Relaxed surfaces of BiMoO4 (Pna21)

Miller indices refer to the conventional cell with roughly a = 5.5 Å, b = 4.9 Å, c = 11.8 Å. A slab's termination, or an adsorbate's site, needn't be the most stable one. Unless it was free, the lattice is the bulk crystal's, which may come from another functional.

A (010) slab (12 Bi, 12 Mo and 48 O atoms, net moment 11.7 μB), relaxed in r2SCAN with the first 44 atoms held:
72
Lattice="5.5678 0 0 0 11.8606 0 0 0 31.5497" pbc="T T F"
O 3.635 7.004 11.623
O 1.839 4.712 11.672
O 0.527 2.299 11.986
O 2.109 9.366 12.015
O 3.311 2.299 12.217
O 4.893 9.366 12.188
O 4.623 4.712 12.531
O 0.851 7.004 12.58
Bi 2.721 5.96 13.211
Mo 4.865 2.967 13.304
Mo 0.703 8.897 13.348
Bi 2.846 0.03 13.44
O 4.716 1.074 14.072
O 0.945 10.643 14.121
O 2.257 8.229 14.435
O 0.675 3.436 14.464
O 3.458 3.436 14.637
O 5.041 8.229 14.666
O 1.932 1.074 15.029
O 3.729 10.643 14.98
Bi 0.062 0.03 15.66
Mo 2.081 2.967 15.797
Mo 3.487 8.897 15.753
Bi 5.505 5.96 15.889
O 3.635 7.004 16.52
O 1.839 4.712 16.57
O 0.527 2.299 16.883
O 2.109 9.366 16.913
O 3.311 2.299 17.115
O 4.893 9.366 17.085
O 4.623 4.712 17.429
O 0.851 7.004 17.478
Bi 2.721 5.96 18.109
Mo 4.865 2.967 18.202
Mo 0.703 8.897 18.246
Bi 2.846 0.03 18.338
O 4.716 1.074 18.969
O 0.945 10.643 19.019
O 2.257 8.229 19.332
O 0.675 3.436 19.362
O 3.458 3.436 19.534
O 5.041 8.229 19.564
O 1.932 1.074 19.927
O 3.729 10.643 19.877
O 0.706 8.63 7.1
Bi 3.018 0.295 8.691
Mo 0.816 8.912 8.765
O 0.871 10.683 9.097
O 2.319 3.312 9.331
O 4.725 1.254 9.379
O 2.309 8.168 9.406
O 5.035 8.116 9.665
O 3.759 10.577 9.92
O 1.977 0.88 10.398
Bi 0.01 0.112 10.85
Mo 3.507 8.909 10.918
Mo 2.06 2.9 10.966
Bi 5.519 5.911 11.018
Bi 0.049 11.841 20.532
Mo 2.061 2.978 20.632
Mo 3.508 8.83 20.584
Bi 5.558 6.043 20.699
O 3.591 6.81 21.152
O 1.809 4.647 21.629
O 0.533 2.186 21.885
O 3.259 2.238 22.144
O 0.843 7.184 22.171
O 3.249 9.242 22.219
O 4.697 4.753 22.453
Mo 4.751 2.982 22.785
Bi 2.549 6.225 22.859
O 4.862 2.699 24.45

A (011) slab (12 Bi, 12 Mo and 48 O atoms, net moment 11.8 μB), relaxed in r2SCAN with the first 28 atoms held:
72
Lattice="5.5678 0 0 0 12.832 0 0 0 27.9467" pbc="T T F"
O 0.527 3.571 11.603
O 2.257 9.987 11.603
O 3.311 3.482 11.817
O 5.041 9.898 11.817
Bi 2.846 0.918 12.081
Bi 5.505 7.334 12.081
O 1.839 5.921 12.234
O 0.945 12.337 12.234
O 4.623 5.594 13.028
O 3.729 12.01 13.028
O 4.716 1.643 13.063
Mo 4.865 3.685 13.076
O 3.635 8.059 13.063
Mo 3.487 10.101 13.076
O 1.932 1.277 13.949
O 0.851 7.693 13.949
Bi 0.062 0.071 14.133
Bi 2.721 6.487 14.133
O 0.675 3.676 14.328
O 2.109 10.092 14.328
O 3.458 3.61 14.487
O 4.893 10.026 14.487
Mo 2.081 2.734 15.38
Mo 0.703 9.15 15.38
O 0.527 1.701 16.13
O 2.257 8.117 16.13
O 3.311 1.613 16.344
O 5.041 8.029 16.344
O 4.927 5.852 7.142
O 3.425 12.268 7.142
Bi 2.733 2.391 7.574
Bi 0.051 8.807 7.574
O 0.924 1.4 7.702
O 1.86 7.816 7.702
O 4.834 3.644 8.754
Mo 4.885 5.437 8.805
O 3.518 10.06 8.754
Mo 3.466 11.853 8.805
O 3.683 1.203 8.993
O 4.669 7.619 8.993
O 1.967 3.357 9.337
O 0.817 9.773 9.337
Bi 0.133 1.676 9.592
Bi 2.651 8.092 9.592
O 0.803 5.774 9.783
O 1.981 12.19 9.783
O 3.386 5.675 9.89
O 4.965 12.091 9.89
Mo 2.05 4.475 10.877
Mo 0.734 10.891 10.877
Bi 5.483 5.4 16.499
Bi 2.869 11.816 16.499
O 1.804 4.103 16.816
O 0.98 10.519 16.816
Mo 4.835 1.782 17.528
O 4.583 3.795 17.535
Mo 3.517 8.198 17.528
O 3.769 10.211 17.535
O 3.68 6.193 17.674
O 4.672 12.609 17.674
O 0.815 5.932 18.484
O 1.968 12.348 18.484
Bi 2.842 4.492 18.601
Bi 5.51 10.908 18.601
O 0.725 2.098 19.018
O 2.059 8.514 19.018
O 3.565 1.976 19.258
O 4.787 8.392 19.258
Mo 2.056 1.028 19.518
Mo 0.728 7.444 19.518
O 1.866 0.605 21.145
O 0.918 7.021 21.145
